Relaxed structures from a DFT study of interstitial H near the interface of Al2O3 on Al0.25Ga0.75N(0001)

They can include metastable forms and reference structures, such as a clean host or a free molecule. Learned potentials proposed many of the starting structures, and made any amorphous part.

A periodic cell (Al71Ga56H5N75O79, charge +1), relaxed in r2SCAN:
286
Lattice="11.4785 0 0 -0.4415 11.47 0 -0.3357 -0.4538 23.5157" pbc="T T T"
N 3.486 0.888 0.017
N 5.571 3.182 0.037
N 2.522 4.005 0.129
N 10.942 4.799 0.122
N 7.835 5.498 0.066
N 0.799 10.091 0.058
N 0.35 1.686 0.2
N 8.715 2.401 0.151
N 4.705 6.296 0.204
N 6.91 8.595 0.187
N 6.529 0.166 0.319
N 1.728 7.083 0.28
N 10.033 7.847 0.327
N 3.94 9.33 0.265
N 9.11 10.923 0.335
Al 5.169 1.462 0.731
Ga 2.174 2.183 0.729
Ga 7.342 3.722 0.692
Ga 10.467 3.007 0.754
Ga 4.316 4.468 0.772
Ga 1.212 5.258 0.814
Ga 9.561 6.004 0.816
Ga 6.533 6.765 0.786
Ga 2.556 10.628 0.768
Ga 10.953 11.342 0.811
Al 8.277 0.722 0.884
Al 3.477 7.573 0.854
Ga 0.347 8.355 0.855
Ga 8.659 9.094 0.904
Al 5.659 9.84 0.869
N 5.16 1.396 2.674
N 2.143 2.171 2.703
N 10.504 2.971 2.707
N 7.386 3.729 2.69
N 4.306 4.493 2.73
N 6.511 6.801 2.74
N 3.386 7.561 2.739
N 2.541 10.671 2.726
N 8.229 0.686 2.762
N 1.228 5.306 2.764
N 9.599 6.016 2.768
N 0.383 8.309 2.796
N 8.712 9.093 2.819
N 5.65 9.895 2.753
N 10.939 11.373 2.753
Al 6.491 0.187 3.344
Al 3.433 0.935 3.34
Ga 5.627 3.196 3.324
Ga 2.538 3.978 3.346
Ga 0.355 1.701 3.355
Ga 8.723 2.477 3.356
Ga 10.938 4.748 3.382
Ga 7.819 5.504 3.362
Ga 4.741 6.285 3.358
Al 1.671 7.047 3.379
Ga 10.057 7.809 3.384
Ga 6.94 8.581 3.41
Ga 3.858 9.366 3.352
Ga 0.797 10.117 3.4
Ga 9.152 10.894 3.394
N 6.509 0.181 5.245
N 3.395 0.898 5.259
N 0.302 1.724 5.315
N 8.772 2.478 5.317
N 5.633 3.215 5.284
N 2.534 3.978 5.301
N 10.917 4.707 5.343
N 7.799 5.546 5.318
N 4.784 6.316 5.317
N 1.654 7.037 5.278
N 10.022 7.841 5.337
N 3.828 9.389 5.305
N 0.815 10.128 5.347
N 9.159 10.841 5.348
N 6.977 8.564 5.362
Ga 8.273 0.682 5.926
Ga 5.165 1.431 5.905
Ga 2.087 2.193 5.943
Al 10.493 2.959 5.947
Ga 7.404 3.733 5.917
Ga 4.31 4.508 5.892
Ga 1.212 5.256 5.948
Ga 9.596 6.027 5.917
Al 6.519 6.809 5.914
Ga 3.418 7.583 5.917
Ga 0.335 8.328 5.934
Al 8.722 9.088 5.931
Ga 5.622 9.871 5.915
Al 2.54 10.634 5.926
Ga 11.377 -0.079 5.956
N 4.262 4.498 7.839
N 6.523 6.812 7.807
N 8.739 9.1 7.832
N 2.556 10.609 7.831
N -0.071 -0.048 7.918
N 8.272 0.708 7.89
N 5.152 1.447 7.862
N 2.049 2.23 7.926
N 10.488 2.906 7.861
N 7.428 3.699 7.875
N 1.243 5.227 7.929
N 9.61 6.012 7.863
N 3.422 7.626 7.875
N 0.336 8.315 7.886
N 5.573 9.88 7.867
Ga 5.62 3.237 8.44
Ga 4.746 6.302 8.413
Ga 6.947 8.626 8.443
Ga 6.492 0.191 8.507
Ga 3.386 0.925 8.506
Al 0.321 1.691 8.535
Al 8.739 2.449 8.463
Al 2.564 3.971 8.476
Ga 10.899 4.72 8.5
Ga 7.833 5.522 8.458
Ga 1.668 7.054 8.501
Ga 10.045 7.794 8.499
Al 3.847 9.382 8.47
Ga 0.792 10.097 8.523
Ga 9.182 10.888 8.495
N 4.756 6.287 10.343
N 8.769 2.467 10.352
N 5.594 3.272 10.388
N 2.646 3.982 10.392
N 7.807 5.533 10.411
N 6.915 8.709 10.389
N 3.844 9.419 10.375
N 9.199 10.887 10.445
N 6.448 0.203 10.482
N 3.359 0.893 10.486
N 0.295 1.683 10.491
N 10.871 4.697 10.479
N 1.683 7.032 10.485
N 10.046 7.76 10.451
N 0.828 10.046 10.493
Ga 7.4 3.715 10.916
Ga 1.228 5.201 10.887
Ga 6.505 6.863 10.929
Ga 5.115 1.516 11.023
Al 10.452 2.931 11.04
Al 4.373 4.567 10.981
Ga 3.48 7.604 10.966
Ga 8.734 9.111 10.988
Al 5.571 9.917 11.017
Ga 8.271 0.687 11.068
Ga 2.073 2.232 11.055
Ga 0.323 8.258 11.127
Al 2.528 10.598 11.086
Ga -0.077 -0.178 11.169
Ga 9.535 6.005 11.161
H 8.3 0.696 12.604
O 1.174 4.997 12.725
O 6.626 7.327 12.708
O 7.338 3.366 12.755
O 4.734 4.761 12.751
O 3.867 7.508 12.793
O 9.053 8.965 12.816
O 5.267 9.911 12.787
O 4.754 1.97 12.891
O 10.411 2.974 12.87
O 2.545 10.757 12.885
O 1.87 2.427 12.988
O 9.012 6.097 12.999
O 0.224 7.885 13.046
O -0.27 10.736 12.987
Al 5.704 3.379 13.625
Al 8.179 7.634 13.551
Al 5.385 8.261 13.627
Al 8.77 2.84 13.739
Al 0.511 3.57 13.665
Al 3.98 6.03 13.801
Al 0.813 6.375 13.777
Al 4.1 10.885 13.82
Al 10.556 9.195 13.916
Al 3.311 2.204 13.988
Al 1.122 11.153 14.153
O 8.714 1.276 14.626
O -0.375 5.344 14.592
H 3.174 8.828 14.589
O 2.395 6.218 14.654
O 6.925 8.6 14.746
O 4.138 3.572 14.839
Al 9.318 5.691 14.79
O 5.621 0.29 14.888
O 3.197 0.659 14.925
O 5.082 6.848 14.892
O 3.948 9.33 14.906
O 9.013 3.942 15.05
O 9.571 7.598 14.973
O 0.477 0.794 15.077
O 6.673 2.887 15.092
O 0.8 9.641 15.102
O 9.492 10.189 15.112
Al 10.192 0.443 15.263
O 0.867 3.355 15.398
Al 7.091 1.076 15.462
O 7.49 5.845 15.493
Al 8.012 9.55 15.84
Al 6.509 7.247 16.003
Al 7.491 4.129 16.181
Al -0.136 4.736 16.327
Al 4.571 0.769 16.38
Al 2.323 6.338 16.434
O 7.318 11.02 16.448
Al 0.563 1.937 16.565
Al 4.351 3.873 16.588
O 2.48 8.093 16.736
O 10.325 1.282 16.783
O 9.719 5.69 16.8
Al 3.977 9.037 16.758
Al 0.958 9.13 16.771
O 0.705 6.146 16.875
Al 9.636 7.47 16.91
O 7.969 8.159 16.957
O 6.189 1.353 17.062
O 3.826 2.266 17.114
O 5.929 4.428 17.226
O 5.309 7.949 17.221
O 3.262 5.119 17.28
O 10.78 8.798 17.28
O 3.977 10.7 17.329
O -0.205 3.412 17.547
O 8.488 3.698 17.662
Al 7.194 0.301 17.965
O 1.535 1.325 17.985
Al 9.624 2.39 17.958
O 1.565 9.818 18.34
Al 9.067 5.246 18.554
O 8.506 1.129 18.678
Al 3.259 2.238 18.802
O 9.719 7.13 18.845
Al 5.083 7.574 18.96
Al 10.269 9.214 18.973
Al 1.524 -0.077 19.102
Al 5.887 4.541 19.058
O 5.916 10.723 19.113
O 2.1 3.6 19.194
O 3.747 8.753 19.164
O 8.679 10.03 19.197
O -0.628 10.926 19.177
Al 0.277 3.387 19.341
Al 2.924 5.222 19.253
O 4.645 5.918 19.293
O 1.69 6.57 19.342
Al 4.109 10.606 19.267
O 3.401 0.538 19.481
O 10.584 2.066 19.484
O 4.776 3.191 19.518
O 10.638 4.857 19.471
Al 1.941 8.373 19.509
Al 9.863 0.403 19.58
O 7.522 5.128 19.569
Al -0.188 6.579 19.684
Al 7.117 9.609 19.737
O 6.507 8.016 19.805
O 0.12 8.432 19.935
O 1.581 -0.343 21.016
O 6.703 1.995 21.212
O 0.543 3.553 21.217
O 3.035 5.044 21.172
O 3.979 10.522 21.19
O 9.295 0.529 21.298
O 2.057 8.595 21.321
O 3.393 2.212 21.433
Al 5.215 2.853 21.426
O 5.782 4.681 21.411
O 10.808 6.291 21.449
O 8.928 3.769 21.468
Al 7.582 5.047 21.517
O 7.235 9.677 21.504
Al 3.171 0.386 21.561
O 8.011 6.844 21.603
O 4.808 7.566 21.572
O 10.018 9.197 21.61
Al 0.47 9.519 21.626
Al 10.583 4.47 21.731
Al 8.322 2.039 21.771
Al 2.23 3.564 21.768
Al 6.62 7.994 21.765
Al 4.459 5.815 21.857
Al 3.662 8.922 21.93
Al 9.621 7.46 22.017
Al 8.747 10.398 22.036
H 0.007 1.209 22.694
H 6.226 -0.306 22.809
H 1.356 6.646 22.775

A periodic cell (Al71Ga56H5N75O79, charge +1), relaxed in r2SCAN:
286
Lattice="11.4785 0 0 -0.4415 11.47 0 -0.3357 -0.4538 23.5157" pbc="T T T"
N 3.496 0.892 0.024
N 5.582 3.183 0.036
N 2.53 4.004 0.125
N 10.951 4.8 0.131
N 7.848 5.5 0.067
N 0.805 10.097 0.072
N 0.358 1.687 0.203
N 8.726 2.402 0.15
N 4.715 6.293 0.208
N 6.927 8.598 0.19
N 6.539 0.167 0.321
N 1.738 7.084 0.284
N 10.047 7.848 0.332
N 3.956 9.333 0.27
N 9.119 10.925 0.335
Al 5.179 1.463 0.733
Ga 2.182 2.183 0.73
Ga 7.353 3.724 0.689
Ga 10.476 3.007 0.758
Ga 4.324 4.466 0.77
Ga 1.224 5.258 0.816
Ga 9.57 6.006 0.82
Ga 6.543 6.767 0.786
Ga 2.569 10.628 0.769
Ga 10.959 11.344 0.817
Al 8.286 0.723 0.884
Al 3.489 7.576 0.853
Ga 0.359 8.357 0.861
Ga 8.671 9.096 0.906
Al 5.672 9.84 0.871
N 5.168 1.395 2.675
N 2.149 2.169 2.704
N 10.511 2.97 2.71
N 7.394 3.727 2.689
N 4.311 4.489 2.729
N 6.519 6.799 2.74
N 3.393 7.559 2.739
N 2.549 10.67 2.728
N 8.237 0.684 2.763
N 1.235 5.304 2.766
N 9.607 6.015 2.771
N 0.39 8.307 2.8
N 8.721 9.091 2.822
N 5.659 9.893 2.755
N 10.945 11.372 2.758
Al 6.499 0.186 3.343
Al 3.439 0.933 3.339
Ga 5.635 3.194 3.321
Ga 2.544 3.975 3.346
Ga 3.865 9.364 3.349
Ga 0.361 1.699 3.357
Ga 8.73 2.476 3.356
Ga 10.945 4.746 3.383
Ga 7.827 5.501 3.36
Ga 4.747 6.282 3.353
Al 1.678 7.045 3.38
Ga 10.065 7.808 3.387
Ga 6.948 8.579 3.409
Ga 0.805 10.116 3.401
Ga 9.158 10.892 3.396
N 6.514 0.177 5.244
N 3.398 0.894 5.258
N 0.306 1.719 5.318
N 8.777 2.473 5.317
N 5.638 3.211 5.281
N 2.536 3.973 5.301
N 10.92 4.702 5.346
N 7.804 5.54 5.315
N 4.786 6.311 5.312
N 1.656 7.032 5.279
N 10.027 7.836 5.34
N 3.831 9.384 5.302
N 0.819 10.124 5.349
N 6.981 8.558 5.362
N 9.164 10.835 5.351
Ga 8.277 0.678 5.924
Ga 5.169 1.427 5.901
Ga 2.091 2.187 5.943
Al 10.497 2.954 5.948
Ga 7.408 3.729 5.915
Ga 4.312 4.502 5.887
Ga 1.215 5.251 5.949
Ga 9.599 6.022 5.918
Al 6.521 6.801 5.905
Ga 3.421 7.578 5.912
Ga 0.34 8.324 5.935
Al 8.726 9.082 5.931
Ga 5.624 9.867 5.91
Al 2.544 10.63 5.925
Ga 11.381 -0.085 5.957
N 4.259 4.487 7.832
N 6.519 6.798 7.794
N 8.74 9.091 7.834
N 2.557 10.603 7.83
N -0.069 -0.057 7.922
N 8.274 0.7 7.887
N 5.153 1.44 7.855
N 2.049 2.22 7.928
N 10.49 2.897 7.864
N 7.431 3.693 7.872
N 1.242 5.22 7.932
N 9.609 6.006 7.866
N 3.419 7.618 7.869
N 0.339 8.312 7.89
N 5.57 9.872 7.862
Ga 5.62 3.23 8.434
Ga 4.741 6.291 8.403
Ga 6.94 8.608 8.423
Ga 6.492 0.185 8.5
Ga 3.39 0.918 8.505
Al 0.322 1.681 8.537
Al 8.739 2.442 8.46
Al 2.563 3.962 8.475
Ga 10.898 4.712 8.5
Ga 7.828 5.517 8.457
Ga 1.668 7.046 8.501
Ga 10.05 7.786 8.497
Al 3.844 9.371 8.467
Ga 0.798 10.093 8.527
Ga 9.183 10.882 8.491
N 8.766 2.456 10.348
N 4.739 6.27 10.325
N 5.595 3.265 10.375
N 2.639 3.969 10.392
N 7.795 5.531 10.41
N 6.902 8.679 10.362
N 3.838 9.403 10.371
N 9.198 10.871 10.448
N 6.447 0.194 10.471
N 3.362 0.885 10.484
N 0.291 1.666 10.499
N 10.864 4.688 10.481
N 1.673 7.022 10.487
N 10.051 7.754 10.458
N 0.838 10.043 10.507
Ga 7.397 3.708 10.908
Ga 1.223 5.19 10.883
Ga 6.472 6.847 10.936
Ga 8.703 9.089 10.938
Ga 5.118 1.513 11.027
Al 10.447 2.919 11.038
Al 4.37 4.555 10.976
Ga 3.476 7.585 10.973
Al 5.575 9.897 10.989
Ga 8.265 0.677 11.064
Ga 2.074 2.218 11.054
Ga 0.332 8.255 11.126
Al 2.546 10.596 11.096
Ga -0.078 -0.199 11.173
Ga 9.522 5.997 11.156
H 8.302 0.682 12.6
O 7.345 3.368 12.748
O 4.738 4.764 12.734
O 1.172 4.986 12.723
O 6.511 7.298 12.717
O 5.305 9.886 12.736
O 3.809 7.458 12.792
O 8.923 8.927 12.775
O 4.74 2.035 12.86
O 10.406 2.962 12.867
O 2.573 10.789 12.903
O 1.852 2.388 12.995
O 8.975 6.095 12.994
O -0.257 10.666 13.025
O 0.213 7.908 13.091
Al 8.055 7.583 13.533
Al 5.707 3.405 13.613
Al 8.767 2.84 13.739
Al 0.5 3.561 13.661
Al 5.257 8.271 13.693
Al 3.964 5.998 13.813
Al 0.817 6.363 13.781
Al 10.374 9.128 13.806
Al 4.166 10.755 13.828
Al 3.328 2.229 13.983
Al 1.611 -0.19 14.118
O 8.698 1.272 14.621
O -0.377 5.336 14.585
O 2.376 6.193 14.67
O 6.927 8.548 14.748
O 5.564 0.373 14.829
O 4.134 3.613 14.836
Al 9.323 5.697 14.78
H 1.911 9.174 14.785
O 5.062 6.774 14.934
O 9.602 7.612 14.94
O 4.146 9.301 14.859
O 3.119 0.746 14.966
O 9.022 3.944 15.047
O 0.446 0.73 15.106
O 6.671 2.908 15.086
O 9.498 10.161 15.09
O 1.209 9.716 15.194
Al 10.157 0.425 15.276
Al 7.055 1.085 15.438
O 0.844 3.327 15.388
O 7.511 5.85 15.47
Al 7.998 9.524 15.824
Al 6.5 7.218 16.007
Al 7.499 4.136 16.172
Al -0.127 4.733 16.325
Al 4.527 0.763 16.36
Al 2.348 6.335 16.446
O 7.305 11.007 16.405
Al 0.558 1.919 16.571
Al 4.365 3.881 16.59
Al 4.062 9.033 16.577
O 10.31 1.279 16.783
O 9.731 5.707 16.789
O 2.549 8.08 16.782
O 0.719 6.149 16.87
Al 9.693 7.494 16.882
Al 1.084 9.125 16.917
O 6.171 1.331 17.04
O 8.017 8.156 16.951
O 3.835 2.279 17.123
O 5.945 4.446 17.225
O 5.341 7.959 17.229
O 10.865 8.833 17.246
O 3.267 5.11 17.3
O 3.956 10.665 17.297
O -0.199 3.407 17.545
O 8.497 3.707 17.654
Al 7.184 0.282 17.937
O 1.528 1.308 17.984
Al 9.614 2.387 17.958
O 1.629 9.824 18.446
Al 9.08 5.256 18.536
O 8.498 1.112 18.659
Al 3.288 2.246 18.813
O 9.772 7.181 18.82
Al 5.089 7.585 18.957
Al 10.285 9.195 18.973
Al 1.533 -0.059 19.141
Al 5.904 4.558 19.06
O 5.909 10.702 19.087
O 2.108 3.59 19.208
O 8.69 10.022 19.187
Al 4.089 10.576 19.235
O -0.617 10.916 19.179
Al 0.277 3.388 19.339
Al 2.942 5.215 19.259
O 4.66 5.924 19.298
O 3.767 8.729 19.278
O 10.646 4.874 19.449
O 1.704 6.562 19.362
O 3.413 0.544 19.479
O 10.575 2.066 19.479
O 4.793 3.205 19.521
Al 9.862 0.391 19.566
O 7.545 5.143 19.563
Al 1.98 8.353 19.587
Al -0.167 6.582 19.689
Al 7.122 9.607 19.728
O 6.521 8.009 19.808
O 0.144 8.433 19.953
O 1.587 -0.327 21.039
O 6.718 2.002 21.21
O 0.544 3.558 21.214
O 3.054 5.041 21.176
O 3.986 10.536 21.199
O 9.302 0.527 21.289
O 3.408 2.215 21.433
Al 5.231 2.857 21.426
O 5.802 4.685 21.409
O 10.814 6.287 21.448
O 2.058 8.592 21.382
O 8.942 3.772 21.467
Al 7.6 5.053 21.516
O 7.244 9.681 21.497
Al 3.19 0.389 21.57
O 8.029 6.847 21.605
O 4.831 7.563 21.599
O 10.028 9.2 21.616
Al 0.477 9.53 21.645
Al 10.592 4.471 21.747
Al 8.336 2.039 21.769
Al 2.238 3.563 21.761
Al 6.634 7.996 21.763
Al 4.476 5.816 21.861
Al 3.686 8.929 21.928
Al 9.636 7.463 22.023
Al 8.754 10.399 22.035
H 0.015 1.206 22.697
H 6.233 -0.306 22.81
H 1.367 6.651 22.779

A periodic cell (Al71Ga56H5N75O79, charge -1), relaxed in r2SCAN:
286
Lattice="11.4785 0 0 -0.4415 11.47 0 -0.3357 -0.4538 23.5157" pbc="T T T"
N 3.465 0.882 0.021
N 5.567 3.158 0.05
N 2.517 3.99 0.101
N 10.933 4.787 0.108
N 7.837 5.488 0.067
N 0.773 10.086 0.051
N 0.335 1.677 0.187
N 8.711 2.389 0.156
N 4.703 6.274 0.183
N 6.897 8.587 0.157
N 3.925 9.324 0.227
N 6.516 0.156 0.307
N 1.716 7.075 0.258
N 10.009 7.839 0.326
N 9.079 10.914 0.303
Al 5.154 1.446 0.721
Ga 2.163 2.177 0.708
Ga 10.461 3.003 0.74
Ga 7.334 3.713 0.677
Ga 4.309 4.456 0.743
Ga 2.545 10.611 0.737
Ga 1.21 5.245 0.779
Ga 9.558 5.992 0.802
Ga 6.522 6.758 0.754
Al 3.477 7.564 0.808
Ga 0.332 8.345 0.827
Al 5.641 9.826 0.83
Ga 10.925 11.332 0.779
Al 8.261 0.711 0.868
Ga 8.633 9.088 0.881
N 8.225 0.678 2.749
N 5.156 1.385 2.668
N 2.137 2.165 2.69
N 10.503 2.966 2.697
N 7.386 3.722 2.682
N 4.302 4.484 2.714
N 1.228 5.299 2.74
N 6.511 6.794 2.72
N 3.385 7.553 2.707
N 5.645 9.886 2.727
N 2.535 10.662 2.707
N 10.929 11.367 2.73
N 9.601 6.008 2.759
N 0.379 8.3 2.774
N 8.708 9.088 2.803
Al 6.487 0.176 3.323
Al 3.427 0.926 3.318
Ga 0.352 1.693 3.336
Ga 8.722 2.471 3.339
Ga 5.625 3.189 3.302
Ga 2.536 3.972 3.324
Ga 7.819 5.499 3.342
Ga 4.74 6.279 3.327
Ga 3.854 9.357 3.321
Ga 10.941 4.743 3.365
Al 1.672 7.04 3.35
Ga 10.055 7.803 3.361
Ga 6.935 8.574 3.385
Ga 0.792 10.11 3.372
Ga 9.148 10.887 3.375
N 6.515 0.176 5.226
N 3.397 0.894 5.238
N 0.306 1.72 5.299
N 8.78 2.475 5.301
N 5.64 3.213 5.266
N 2.538 3.976 5.282
N 10.925 4.704 5.329
N 7.807 5.542 5.301
N 4.791 6.313 5.292
N 1.661 7.033 5.254
N 10.03 7.836 5.317
N 6.984 8.558 5.341
N 3.833 9.383 5.279
N 0.818 10.124 5.323
N 9.167 10.836 5.33
Ga 11.385 -0.084 5.943
Ga 8.281 0.679 5.906
Ga 5.17 1.429 5.881
Ga 2.093 2.192 5.927
Al 10.501 2.958 5.934
Ga 7.412 3.732 5.903
Ga 4.315 4.507 5.872
Ga 1.22 5.254 5.935
Ga 9.604 6.024 5.906
Al 6.526 6.803 5.893
Ga 3.426 7.577 5.896
Ga 0.343 8.323 5.917
Al 8.731 9.082 5.912
Ga 5.627 9.864 5.893
Al 2.546 10.629 5.902
N 5.162 1.45 7.832
N 10.503 2.909 7.846
N 4.273 4.499 7.816
N 6.538 6.806 7.783
N 8.761 9.096 7.809
N 5.59 9.875 7.842
N 2.57 10.607 7.803
N -0.053 -0.048 7.903
N 8.292 0.709 7.865
N 2.061 2.233 7.907
N 7.445 3.701 7.86
N 1.257 5.229 7.913
N 9.626 6.012 7.852
N 3.438 7.622 7.851
N 0.353 8.314 7.867
Ga 5.631 3.241 8.423
Ga 4.764 6.3 8.405
Ga 6.97 8.618 8.421
Al 3.861 9.378 8.449
Ga 6.507 0.196 8.473
Ga 3.397 0.924 8.487
Al 0.335 1.693 8.527
Al 8.757 2.45 8.452
Al 2.578 3.975 8.47
Ga 10.917 4.723 8.501
Ga 7.849 5.526 8.458
Ga 1.686 7.055 8.497
Ga 10.066 7.793 8.498
Ga 0.812 10.093 8.518
Ga 9.198 10.884 8.481
N 8.793 2.47 10.338
N 4.783 6.283 10.327
N 3.867 9.418 10.343
N 6.471 0.214 10.428
N 5.612 3.281 10.359
N 2.665 3.989 10.381
N 7.831 5.541 10.408
N 10.079 7.761 10.445
N 6.954 8.702 10.353
N 9.222 10.886 10.425
N 3.374 0.895 10.454
N 0.313 1.691 10.475
N 10.897 4.704 10.477
N 1.71 7.037 10.469
N 0.859 10.046 10.479
Ga 7.417 3.719 10.9
Ga 1.254 5.214 10.904
Ga 6.522 6.871 10.95
Ga 8.287 0.685 11.049
Ga 5.133 1.517 10.997
Al 10.475 2.939 11.044
Al 4.394 4.569 10.99
Ga 3.511 7.606 10.968
Ga 8.763 9.11 10.991
Al 5.61 9.917 10.954
Ga 2.094 2.236 11.052
Al 2.562 10.603 11.084
Ga -0.051 -0.175 11.155
Ga 9.559 6.013 11.18
Ga 0.357 8.258 11.151
H 8.299 0.662 12.582
O 7.348 3.368 12.728
O 1.223 5.03 12.737
O 6.641 7.356 12.71
O 5.37 9.933 12.688
O 4.75 2.012 12.811
O 4.752 4.769 12.755
O 3.903 7.493 12.769
O 9.107 8.96 12.807
O 10.431 3.01 12.867
O 2.607 10.787 12.872
O 1.887 2.438 12.97
O 9.042 6.107 13.014
O -0.237 10.762 12.95
O 0.283 7.884 13.052
Al 5.703 3.374 13.614
Al 8.199 7.65 13.559
Al 8.773 2.882 13.742
Al 0.543 3.605 13.681
Al 5.368 8.319 13.677
Al 4.018 6.058 13.816
Al 0.931 6.407 13.839
Al 4.196 10.773 13.791
Al 10.603 9.222 13.943
Al 3.336 2.149 13.959
Al 1.144 11.182 14.153
O 8.714 1.301 14.591
O -0.296 5.378 14.618
O 2.483 6.167 14.724
O 7.009 8.583 14.732
O 5.575 0.433 14.791
O 4.191 3.471 14.826
Al 9.397 5.718 14.818
O 4.325 9.357 14.819
O 5.156 6.801 14.899
O 3.122 0.662 14.952
O 0.46 0.846 15.024
O 9.043 3.982 15.036
O 9.617 7.615 14.984
O 6.731 2.927 15.058
O 0.666 9.7 15.077
O 9.48 10.23 15.085
Al 10.193 0.48 15.23
Al 7.077 1.104 15.424
O 0.915 3.377 15.404
O 7.558 5.883 15.572
Al 8.027 9.574 15.831
Al 6.533 7.281 16.015
Al 7.514 4.156 16.169
Al 4.543 0.747 16.342
Al 0.007 4.804 16.365
O 7.288 11.036 16.4
Al 0.583 1.956 16.544
O 2.481 8.268 16.465
Al 4.034 9.091 16.493
Al 4.366 3.787 16.57
Al 2.512 6.448 16.563
O 10.331 1.325 16.749
Al 0.961 9.142 16.722
O 9.823 5.706 16.81
O 0.845 6.217 16.912
Al 9.644 7.48 16.911
O 6.18 1.362 17.017
O 7.997 8.207 16.977
O 3.824 2.206 17.133
O 5.939 4.381 17.213
O 5.32 8.032 17.181
O 3.224 4.926 17.252
O 10.783 8.797 17.284
O 3.966 10.685 17.297
O -0.153 3.445 17.558
O 8.517 3.72 17.639
Al 7.173 0.308 17.93
Al 9.638 2.405 17.939
O 1.509 1.304 17.97
H 3.3 6.976 18.09
O 1.536 9.772 18.343
O 8.502 1.131 18.633
Al 9.082 5.244 18.553
Al 3.289 2.226 18.822
Al 4.876 7.509 18.848
O 9.692 7.101 18.859
Al 5.906 4.479 19.038
Al 10.265 9.229 18.956
Al 1.52 -0.101 19.081
O 5.909 10.728 19.08
Al 2.91 5.276 19.165
O 8.657 10.009 19.19
Al 4.1 10.59 19.238
O -0.648 10.933 19.167
Al 0.293 3.371 19.347
O 2.127 3.574 19.257
O 4.706 5.806 19.383
O 3.719 8.807 19.378
O 3.376 0.51 19.474
O 10.57 2.065 19.468
O 4.846 3.092 19.528
O 10.61 4.825 19.524
O 1.568 6.509 19.497
Al 1.919 8.329 19.525
Al 9.838 0.403 19.559
O 7.536 5.07 19.575
Al 7.068 9.527 19.64
Al -0.236 6.572 19.735
O 6.357 7.974 19.738
O 0.073 8.441 19.958
O 1.556 -0.347 21.016
O 6.697 1.918 21.248
O 0.523 3.514 21.228
O 3.026 5.035 21.176
O 3.988 10.569 21.238
O 9.28 0.514 21.282
O 3.398 2.19 21.433
Al 5.223 2.807 21.41
O 2.006 8.588 21.352
O 7.202 9.63 21.427
O 8.908 3.733 21.481
O 5.797 4.611 21.46
Al 7.572 5.02 21.501
O 10.746 6.278 21.479
Al 3.156 0.372 21.553
O 7.966 6.827 21.577
O 4.78 7.532 21.611
O 9.976 9.184 21.624
Al 0.438 9.511 21.611
Al 2.231 3.554 21.714
Al 10.561 4.449 21.697
Al 6.562 7.966 21.69
Al 8.316 2.011 21.776
Al 4.467 5.776 21.805
Al 3.648 8.921 21.852
Al 9.566 7.456 22.015
Al 8.69 10.372 21.991
H -0.003 1.207 22.68
H 6.194 -0.304 22.796
H 1.351 6.642 22.752
